Relaxed structures: P42/mnm Ti2N(110) on Fm-3m TiC(100)

3 cells of Ti2N(110) on 7 of TiC(100), with [001] along [011]; the film is strained by +2.3% and +1.2% in the plane and −0.5% along its normal. The learned potential PET-MAD placed the film on the substrate, for up to three pairs of terminations. DFT then relaxed up to 6 Å on each side of the interface, with the rest of the substrate held and the rest of the film rigid, and the same atoms of each slab alone.

The interface (42 C, 24 N and 90 Ti atoms), relaxed in r2SCAN+rVV10:
156
Lattice="3.0589 0 0 0 21.4123 0 0 0 38.4" pbc="T T F"
C 3.058 0 6.695
C 3.058 3.059 6.695
C 3.058 6.118 6.695
C 3.058 9.177 6.695
C 3.058 12.236 6.695
C 3.058 15.294 6.695
C 3.058 18.353 6.695
Ti 1.528 1.53 6.795
Ti 1.528 4.589 6.795
Ti 1.528 7.648 6.795
Ti 1.528 10.707 6.795
Ti 1.528 13.766 6.795
Ti 1.528 16.825 6.795
Ti 1.528 19.884 6.795
Ti 3.058 0.002 8.884
C 1.528 1.529 8.868
Ti 3.058 3.061 8.884
C 1.528 4.588 8.868
Ti 3.058 6.12 8.884
C 1.528 7.647 8.868
Ti 3.058 9.178 8.884
C 1.528 10.706 8.868
Ti 3.058 12.237 8.884
C 1.528 13.764 8.868
Ti 3.058 15.296 8.884
C 1.528 16.823 8.868
Ti 3.058 18.355 8.884
C 1.528 19.882 8.868
C 3.059 -0.001 11.021
Ti 1.528 1.532 11.029
C 3.059 3.058 11.021
Ti 1.528 4.591 11.029
C 3.059 6.117 11.021
Ti 1.528 7.649 11.029
C 3.059 9.176 11.021
Ti 1.528 10.708 11.029
C 3.059 12.235 11.021
Ti 1.528 13.767 11.029
C 3.059 15.294 11.021
Ti 1.528 16.826 11.029
C 3.059 18.353 11.021
Ti 1.528 19.885 11.029
Ti 3.058 12.243 13.135
Ti 3.058 0 13.209
C 1.529 1.531 13.229
Ti 3.058 3.061 13.204
C 1.529 4.59 13.207
Ti 3.058 6.12 13.187
C 1.529 7.649 13.19
Ti 3.058 9.163 13.152
C 1.529 10.7 13.164
C 1.529 13.766 13.157
Ti 3.058 15.295 13.168
C 1.529 16.824 13.203
Ti 3.058 18.351 13.195
C 1.529 19.881 13.215
Ti 1.529 10.703 15.222
Ti 1.529 4.619 15.341
Ti 1.529 7.683 15.316
C 0 9.203 15.344
C 0 12.207 15.268
Ti 1.529 13.744 15.262
C 0 15.269 15.35
Ti 1.529 16.785 15.327
C 0 -0.001 15.427
Ti 1.529 1.539 15.375
C 0 3.073 15.423
C 0 6.16 15.375
C 0 18.31 15.408
Ti 1.529 19.856 15.358
Ti 0 12.168 17.298
Ti 0 6.26 17.434
Ti 0 9.266 17.409
C 1.529 13.684 17.439
Ti 0 15.169 17.41
Ti 0 3.116 17.498
C 1.529 4.676 17.529
Ti 0 18.215 17.487
C 1.529 19.823 17.529
Ti 0 21.408 17.494
C 1.529 7.765 17.637
C 1.529 10.739 17.637
C 1.529 1.555 17.696
C 1.529 16.687 17.683
Ti 1.53 13.048 19.394
Ti 1.53 4.978 19.522
Ti 1.53 19.701 19.523
Ti 1.53 8.314 19.761
Ti 1.53 1.607 19.871
Ti 1.53 16.177 19.874
N 0.001 8.727 21.163
Ti 0.001 10.965 21.219
N 0.001 1.637 21.263
N 1.53 12.376 21.317
N 0.001 16.067 21.26
Ti 0.001 3.693 21.437
Ti 0.001 6.579 21.436
Ti 0.001 13.937 21.43
Ti 0.001 18.149 21.418
Ti 0.001 20.998 21.45
N 1.53 5.143 21.501
N 1.53 19.556 21.495
Ti 1.53 8.842 22.62
Ti 1.53 1.649 22.739
Ti 1.53 16.018 22.724
Ti 1.53 12.286 23.385
Ti 1.53 5.175 23.467
Ti 1.53 19.496 23.466
Ti 0.001 0.205 24.797
N 1.53 1.65 24.797
Ti 0.001 3.096 24.797
N 0.001 5.219 24.797
Ti 0.001 7.343 24.797
N 1.53 8.787 24.797
Ti 0.001 10.233 24.797
N 0.001 12.357 24.797
Ti 0.001 14.48 24.797
N 1.53 15.925 24.797
Ti 0.001 17.371 24.797
N 0.001 19.494 24.797
Ti 1.53 5.219 26.201
Ti 1.53 12.356 26.201
Ti 1.53 19.494 26.201
Ti 1.53 1.65 26.864
Ti 1.53 8.788 26.864
Ti 1.53 15.925 26.864
N 0.001 1.646 28.227
Ti 0 3.764 28.239
Ti 0.001 6.668 28.238
N 0.001 8.784 28.227
Ti 0 10.901 28.239
Ti 0.001 13.805 28.238
N 0.001 15.921 28.227
Ti 0 18.038 28.239
Ti 0.001 20.942 28.238
N 1.529 5.217 28.275
N 1.529 12.354 28.275
N 1.529 19.492 28.275
Ti 1.53 1.646 29.629
Ti 1.53 8.784 29.629
Ti 1.53 15.921 29.629
Ti 1.531 5.214 30.364
Ti 1.531 12.351 30.364
Ti 1.531 19.489 30.364
Ti 0.002 0.214 31.56
Ti 0.001 3.076 31.562
N 0 5.213 31.578
Ti 0.002 7.351 31.56
Ti 0.001 10.214 31.562
N 0 12.351 31.578
Ti 0.002 14.489 31.56
Ti 0.001 17.351 31.562
N 0 19.488 31.578
N 1.528 1.644 31.77
N 1.528 8.781 31.77
N 1.528 15.918 31.77

The strained slab of P42/mnm Ti2N(110) alone (24 N and 48 Ti atoms), relaxed in r2SCAN+rVV10:
72
Lattice="3.0589 0 0 0 21.4123 0 0 0 25.6" pbc="T T F"
Ti 1.534 5.145 6.667
Ti 1.534 12.288 6.667
Ti 1.534 19.427 6.667
Ti 1.534 1.63 7.167
Ti 1.534 8.768 7.167
Ti 1.534 15.904 7.167
N 0.004 1.615 8.444
N 0.004 8.752 8.444
N 0.004 15.89 8.444
Ti 0.004 6.641 8.536
Ti 0.004 13.779 8.537
Ti 0.004 20.917 8.537
Ti 0.004 3.723 8.555
N 1.534 5.187 8.597
Ti 0.004 10.861 8.555
N 1.534 12.325 8.597
Ti 0.004 17.999 8.554
N 1.534 19.462 8.597
Ti 1.534 1.611 9.919
Ti 1.534 8.748 9.918
Ti 1.534 15.886 9.918
Ti 1.534 5.196 10.611
Ti 1.534 12.332 10.611
Ti 1.534 19.47 10.611
Ti 0.005 0.174 11.985
N 1.534 1.619 11.985
Ti 0.004 3.065 11.985
N 0.004 5.189 11.985
Ti 0.005 7.312 11.985
N 1.534 8.757 11.985
Ti 0.004 10.203 11.985
N 0.004 12.326 11.985
Ti 0.005 14.449 11.985
N 1.534 15.894 11.985
Ti 0.004 17.34 11.985
N 0.004 19.463 11.985
Ti 1.534 5.188 13.389
Ti 1.534 12.325 13.389
Ti 1.534 19.463 13.389
Ti 1.534 1.619 14.051
Ti 1.534 8.757 14.051
Ti 1.534 15.894 14.051
N 0.005 1.615 15.414
Ti 0.004 3.733 15.427
Ti 0.004 6.637 15.426
N 0.005 8.753 15.414
Ti 0.004 10.87 15.427
Ti 0.004 13.774 15.426
N 0.005 15.89 15.414
Ti 0.004 18.008 15.427
Ti 0.004 20.912 15.426
N 1.533 5.186 15.463
N 1.533 12.323 15.463
N 1.533 19.461 15.463
Ti 1.534 1.616 16.816
Ti 1.534 8.753 16.816
Ti 1.534 15.89 16.816
Ti 1.534 5.183 17.551
Ti 1.534 12.321 17.551
Ti 1.534 19.458 17.551
Ti 0.005 0.183 18.748
Ti 0.004 3.046 18.749
Ti 0.005 7.321 18.748
Ti 0.004 10.183 18.749
Ti 0.005 14.458 18.748
Ti 0.004 17.32 18.749
N 0.004 5.183 18.765
N 0.004 12.32 18.765
N 0.004 19.458 18.765
N 1.532 1.613 18.958
N 1.532 8.75 18.958
N 1.532 15.888 18.958

The interface (42 C, 24 N and 90 Ti atoms), relaxed in r2SCAN+rVV10:
156
Lattice="3.0589 0 0 0 21.4123 0 0 0 38.4" pbc="T T F"
C 3.058 0 6.604
C 3.058 3.059 6.604
C 3.058 6.118 6.604
C 3.058 9.177 6.604
C 3.058 12.236 6.604
C 3.058 15.294 6.604
C 3.058 18.353 6.604
Ti 1.528 1.53 6.705
Ti 1.528 4.589 6.705
Ti 1.528 7.648 6.705
Ti 1.528 10.707 6.705
Ti 1.528 13.766 6.705
Ti 1.528 16.825 6.705
Ti 1.528 19.884 6.705
Ti 3.058 0.002 8.794
C 1.528 1.529 8.777
Ti 3.058 3.061 8.794
C 1.528 4.588 8.777
Ti 3.058 6.12 8.794
C 1.528 7.647 8.777
Ti 3.058 9.178 8.794
C 1.528 10.706 8.777
Ti 3.058 12.237 8.794
C 1.528 13.764 8.777
Ti 3.058 15.296 8.794
C 1.528 16.823 8.777
Ti 3.058 18.355 8.794
C 1.528 19.882 8.777
C 3.059 -0.001 10.931
Ti 1.528 1.532 10.938
C 3.059 3.058 10.931
Ti 1.528 4.591 10.938
C 3.059 6.117 10.931
Ti 1.528 7.649 10.938
C 3.059 9.176 10.931
Ti 1.528 10.708 10.938
C 3.059 12.235 10.931
Ti 1.528 13.767 10.938
C 3.059 15.294 10.931
Ti 1.528 16.826 10.938
C 3.059 18.353 10.931
Ti 1.528 19.885 10.938
Ti 3.058 18.348 13.034
Ti 3.058 0.023 13.054
C 1.529 1.529 13.091
Ti 3.058 3.055 13.11
C 1.529 4.588 13.133
Ti 3.058 6.109 13.127
C 1.529 7.64 13.145
Ti 3.058 9.177 13.13
C 1.529 10.714 13.136
Ti 3.058 12.241 13.112
C 1.529 13.765 13.113
Ti 3.058 15.298 13.078
C 1.529 16.83 13.053
C 1.529 19.893 13.063
Ti 1.529 19.889 15.101
Ti 1.529 1.492 15.239
Ti 1.529 13.833 15.244
C 0 15.334 15.227
Ti 1.529 16.856 15.159
C 0 18.396 15.17
C 0 21.372 15.238
C 0 3.011 15.282
Ti 1.529 4.52 15.289
Ti 1.529 7.64 15.301
C 0 9.186 15.317
Ti 1.529 10.731 15.289
C 3.059 12.288 15.348
C 3.059 6.08 15.372
Ti 0 18.428 17.2
Ti 0 15.477 17.328
C 1.53 16.96 17.266
Ti 0 21.299 17.309
C 1.53 1.359 17.423
Ti 0 2.865 17.411
Ti 3.058 6.018 17.427
Ti 0 9.201 17.421
Ti 3.058 12.387 17.404
C 1.529 4.441 17.529
C 1.529 7.613 17.514
C 1.529 10.799 17.492
C 1.529 13.946 17.52
C 1.529 19.843 17.58
Ti 1.53 17.272 19.301
Ti 1.53 1.147 19.524
Ti 1.53 10.62 19.535
N 0.001 2.568 19.6
Ti 1.53 3.985 19.591
Ti 1.53 7.853 19.578
N 0.001 9.23 19.579
Ti 1.53 14.501 19.633
N 0.001 15.883 19.552
N 1.531 5.935 19.935
N 1.531 12.556 19.933
Ti 0.001 19.663 20.826
Ti 0.001 5.864 21.14
Ti 0.001 12.524 21.133
N 1.53 18.256 21.051
Ti 0.001 16.598 21.626
Ti 0.001 2.471 21.689
Ti 0.001 9.354 21.697
Ti 1.531 0.11 22.873
N 0.001 20.075 22.926
N 1.531 2.253 23.061
N 1.531 9.348 23.081
N 0.001 12.9 23.135
Ti 1.531 14.354 23.085
N 1.531 16.466 23.077
Ti 1.531 18.642 23.085
Ti 1.531 4.372 23.189
N 0.001 5.828 23.16
Ti 1.531 7.281 23.201
Ti 1.531 11.422 23.234
Ti 0.001 2.228 24.484
Ti 0.001 9.366 24.484
Ti 0.001 16.503 24.484
Ti 0.001 5.797 25.147
Ti 0.001 12.935 25.147
Ti 0.001 20.072 25.147
Ti 1.531 0.783 26.55
N 0.001 2.228 26.55
Ti 1.53 3.674 26.55
N 1.531 5.798 26.55
Ti 1.531 7.921 26.55
N 0.001 9.366 26.55
Ti 1.53 10.812 26.55
N 1.531 12.935 26.55
Ti 1.531 15.058 26.55
N 0.001 16.503 26.55
Ti 1.53 17.949 26.55
N 1.531 20.073 26.55
Ti 0.001 5.796 27.919
Ti 0.001 12.933 27.919
Ti 0.001 20.071 27.919
Ti 0 2.233 28.615
Ti 0 9.371 28.615
Ti 0 16.508 28.615
N 0 5.797 29.929
N 0 12.935 29.929
N 0 20.072 29.929
Ti 1.53 0.112 29.954
Ti 1.531 4.344 29.96
Ti 1.53 7.25 29.954
Ti 1.531 11.481 29.96
Ti 1.53 14.387 29.954
Ti 1.531 18.619 29.96
N 1.53 2.227 30.093
N 1.53 9.364 30.093
N 1.53 16.502 30.093
Ti 0 2.223 31.378
Ti 0 9.361 31.378
Ti 0 16.498 31.378
Ti 3.056 5.796 31.893
Ti 3.056 12.933 31.893
Ti 3.056 20.07 31.893

The strained slab of P42/mnm Ti2N(110) alone (24 N and 48 Ti atoms), relaxed in r2SCAN+rVV10:
72
Lattice="3.0589 0 0 0 21.4123 0 0 0 25.6" pbc="T T F"
N 0.004 2.264 6.601
N 0.004 9.402 6.601
N 0.004 16.538 6.601
Ti 1.533 0.823 6.827
Ti 1.533 3.707 6.824
N 1.533 5.834 6.802
Ti 1.533 7.961 6.827
Ti 1.533 10.845 6.824
N 1.533 12.971 6.802
Ti 1.533 15.098 6.827
Ti 1.533 17.982 6.824
N 1.533 20.108 6.802
Ti 0.003 5.833 8.047
Ti 0.003 12.97 8.047
Ti 0.003 20.108 8.047
Ti 0.004 2.27 8.76
Ti 0.004 9.407 8.76
Ti 0.004 16.545 8.76
Ti 1.533 0.15 10.166
N 1.533 2.269 10.172
Ti 1.533 4.388 10.168
N 0.004 5.838 10.15
Ti 1.533 7.288 10.166
N 1.533 9.406 10.172
Ti 1.533 11.525 10.168
N 0.004 12.975 10.15
Ti 1.533 14.425 10.166
N 1.533 16.544 10.172
Ti 1.533 18.663 10.168
N 0.004 20.113 10.15
Ti 0.004 2.27 11.552
Ti 0.004 9.408 11.552
Ti 0.004 16.545 11.552
Ti 0.004 5.839 12.214
Ti 0.004 12.977 12.214
Ti 0.004 20.114 12.214
Ti 1.534 0.826 13.618
N 0.004 2.271 13.618
Ti 1.533 3.716 13.618
N 1.533 5.84 13.618
Ti 1.534 7.963 13.618
N 0.004 9.408 13.618
Ti 1.533 10.854 13.618
N 1.533 12.977 13.618
Ti 1.534 15.1 13.618
N 0.004 16.545 13.618
Ti 1.533 17.991 13.618
N 1.533 20.115 13.618
Ti 0.003 5.838 14.986
Ti 0.003 12.975 14.986
Ti 0.003 20.113 14.986
Ti 0.003 2.276 15.683
Ti 0.003 9.413 15.683
Ti 0.003 16.55 15.683
Ti 1.533 0.154 17.021
Ti 1.533 4.386 17.027
N 0.003 5.84 16.997
Ti 1.533 7.292 17.021
Ti 1.533 11.524 17.027
N 0.003 12.977 16.997
Ti 1.533 14.429 17.021
Ti 1.533 18.661 17.027
N 0.003 20.114 16.997
N 1.532 2.269 17.161
N 1.532 9.406 17.161
N 1.532 16.544 17.161
Ti 0.003 2.265 18.446
Ti 0.003 9.403 18.446
Ti 0.003 16.54 18.446
Ti 0 5.838 18.96
Ti 0 12.975 18.96
Ti 0 20.113 18.96

The interface (42 C, 24 N and 90 Ti atoms), relaxed in r2SCAN+rVV10:
156
Lattice="3.0589 0 0 0 21.4123 0 0 0 40.32" pbc="T T F"
C 3.058 0 7.287
C 3.058 3.059 7.287
C 3.058 6.118 7.287
C 3.058 9.177 7.287
C 3.058 12.236 7.287
C 3.058 15.294 7.287
C 3.058 18.353 7.287
Ti 1.528 1.53 7.388
Ti 1.528 4.589 7.388
Ti 1.528 7.648 7.388
Ti 1.528 10.707 7.388
Ti 1.528 13.766 7.388
Ti 1.528 16.825 7.388
Ti 1.528 19.884 7.388
Ti 3.058 0.002 9.477
C 1.528 1.529 9.461
Ti 3.058 3.061 9.477
C 1.528 4.588 9.461
Ti 3.058 6.12 9.477
C 1.528 7.647 9.461
Ti 3.058 9.178 9.477
C 1.528 10.706 9.461
Ti 3.058 12.237 9.477
C 1.528 13.764 9.461
Ti 3.058 15.296 9.477
C 1.528 16.823 9.461
Ti 3.058 18.355 9.477
C 1.528 19.882 9.461
C 3.059 -0.001 11.614
Ti 1.528 1.532 11.622
C 3.059 3.058 11.614
Ti 1.528 4.591 11.622
C 3.059 6.117 11.614
Ti 1.528 7.649 11.622
C 3.059 9.176 11.614
Ti 1.528 10.708 11.622
C 3.059 12.235 11.614
Ti 1.528 13.767 11.622
C 3.059 15.294 11.614
Ti 1.528 16.826 11.622
C 3.059 18.353 11.614
Ti 1.528 19.885 11.622
Ti 3.058 9.159 13.74
Ti 3.058 12.25 13.735
Ti 3.058 0.006 13.789
C 1.529 1.535 13.797
Ti 3.058 3.062 13.786
C 1.529 4.599 13.801
Ti 3.058 6.133 13.785
C 1.529 7.66 13.779
C 1.529 10.715 13.776
C 1.529 13.756 13.788
Ti 3.058 15.295 13.762
C 1.529 16.818 13.783
Ti 3.058 18.347 13.783
C 1.529 19.881 13.802
Ti 1.529 10.725 15.785
Ti 1.529 1.54 15.944
Ti 1.529 4.63 15.921
Ti 1.53 7.679 15.928
C 0 9.236 15.925
Ti 1.528 13.719 15.885
C 3.058 15.25 15.923
Ti 1.529 16.811 15.911
Ti 1.529 19.865 15.929
C 3.058 3.087 15.974
C 0 6.159 15.982
C 3.058 12.201 16.021
C 3.058 18.329 15.98
C 3.058 21.408 15.981
Ti 3.058 15.216 17.926
Ti 0 3.162 18.04
Ti 0.002 9.26 17.963
Ti 0 6.196 18.078
C 1.531 7.782 18.107
Ti 3.056 12.275 18.144
C 1.529 16.719 18.13
Ti 3.058 18.311 18.075
C 1.528 19.831 18.141
Ti 3.059 21.353 18.054
C 1.529 1.551 18.151
C 1.529 4.678 18.156
C 1.527 13.693 18.226
C 1.533 10.57 19.08
Ti 1.534 8.534 20.078
Ti 1.535 16.208 20.122
Ti 1.536 1.619 20.155
Ti 0.006 10.908 20.75
N 1.537 12.434 21.308
Ti 0.008 13.758 21.271
Ti 0.008 3.834 21.357
N 0.005 8.799 21.396
N 0.007 1.675 21.519
N 1.537 5.245 21.481
N 0.006 15.963 21.456
N 1.538 19.544 21.514
Ti 0.008 20.922 21.47
Ti 0.007 6.613 21.642
Ti 0.007 18.135 21.572
Ti 1.536 8.937 22.8
Ti 1.536 15.898 22.83
Ti 1.537 1.704 22.866
Ti 1.537 12.297 23.407
Ti 1.537 5.122 23.55
Ti 1.537 19.522 23.565
Ti 0.007 7.35 24.83
N 0.007 12.315 24.816
Ti 0.007 0.2 24.908
N 1.537 1.639 24.917
Ti 0.007 3.089 24.943
N 0.007 5.206 24.925
N 1.537 8.778 24.873
Ti 0.007 10.231 24.938
Ti 0.007 14.429 24.866
N 1.537 15.893 24.886
Ti 0.007 17.351 24.881
N 0.007 19.488 24.934
Ti 1.537 5.203 26.289
Ti 1.537 12.341 26.289
Ti 1.537 19.478 26.289
Ti 1.537 1.635 26.952
Ti 1.537 8.772 26.952
Ti 1.537 15.91 26.952
N 0.007 1.63 28.331
N 1.536 5.201 28.345
Ti 0.007 6.649 28.347
N 0.007 8.768 28.331
N 1.536 12.339 28.345
Ti 0.007 13.786 28.347
N 0.007 15.905 28.331
N 1.536 19.476 28.345
Ti 0.007 20.924 28.347
Ti 0.007 3.752 28.35
Ti 0.007 10.889 28.35
Ti 0.007 18.027 28.35
Ti 1.536 1.631 29.72
Ti 1.536 8.769 29.72
Ti 1.536 15.906 29.72
Ti 1.537 5.202 30.4
Ti 1.537 12.339 30.4
Ti 1.537 19.476 30.4
Ti 0.007 0.218 31.74
Ti 0.008 3.042 31.735
Ti 0.007 7.356 31.74
Ti 0.008 10.18 31.735
Ti 0.007 14.493 31.74
Ti 0.008 17.317 31.735
N 1.535 1.628 31.831
N 0.007 5.2 31.841
N 1.535 8.766 31.831
N 0.007 12.337 31.841
N 1.535 15.903 31.831
N 0.007 19.474 31.841
Ti 1.538 5.191 33.104
Ti 1.538 12.329 33.104
Ti 1.538 19.466 33.104

The strained slab of P42/mnm Ti2N(110) alone (24 N and 48 Ti atoms), relaxed in r2SCAN+rVV10:
72
Lattice="3.0589 0 0 0 21.4123 0 0 0 26.88" pbc="T T F"
Ti 1.539 1.623 7
Ti 1.539 8.761 7
Ti 1.539 15.898 7
N 1.539 5.192 8.215
N 1.539 12.33 8.215
N 1.539 19.467 8.215
N 0.009 1.624 8.259
Ti 0.009 3.789 8.274
Ti 0.009 6.596 8.275
N 0.009 8.761 8.259
Ti 0.009 10.927 8.274
Ti 0.009 13.733 8.275
N 0.009 15.899 8.259
Ti 0.009 18.064 8.274
Ti 0.009 20.871 8.275
Ti 1.539 1.624 9.664
Ti 1.539 8.762 9.664
Ti 1.539 15.899 9.664
Ti 1.539 5.192 10.333
Ti 1.539 12.329 10.333
Ti 1.539 19.467 10.333
Ti 0.009 0.172 11.709
N 1.539 1.624 11.716
Ti 0.009 3.076 11.709
N 0.009 5.192 11.724
Ti 0.009 7.309 11.709
N 1.539 8.761 11.716
Ti 0.009 10.213 11.709
N 0.009 12.33 11.724
Ti 0.009 14.446 11.709
N 1.539 15.899 11.716
Ti 0.009 17.351 11.709
N 0.009 19.467 11.724
Ti 1.539 5.193 13.11
Ti 1.539 12.33 13.11
Ti 1.539 19.468 13.11
Ti 1.539 1.624 13.773
Ti 1.539 8.762 13.773
Ti 1.539 15.899 13.773
N 0.009 1.62 15.152
Ti 0.009 3.742 15.171
N 1.538 5.191 15.166
Ti 0.009 6.639 15.168
N 0.009 8.758 15.152
Ti 0.009 10.879 15.171
N 1.538 12.329 15.166
Ti 0.009 13.776 15.168
N 0.009 15.895 15.152
Ti 0.009 18.017 15.171
N 1.538 19.466 15.166
Ti 0.009 20.914 15.168
Ti 1.538 1.621 16.541
Ti 1.538 8.758 16.541
Ti 1.538 15.896 16.541
Ti 1.539 5.191 17.221
Ti 1.539 12.329 17.221
Ti 1.539 19.466 17.221
Ti 0.009 0.208 18.561
Ti 0.01 3.032 18.555
Ti 0.009 7.346 18.561
Ti 0.01 10.169 18.555
Ti 0.009 14.483 18.561
Ti 0.01 17.307 18.555
N 1.537 1.618 18.652
N 0.009 5.189 18.662
N 1.537 8.755 18.652
N 0.009 12.327 18.662
N 1.537 15.893 18.652
N 0.009 19.464 18.662
Ti 1.54 5.181 19.925
Ti 1.54 12.318 19.925
Ti 1.54 19.456 19.925
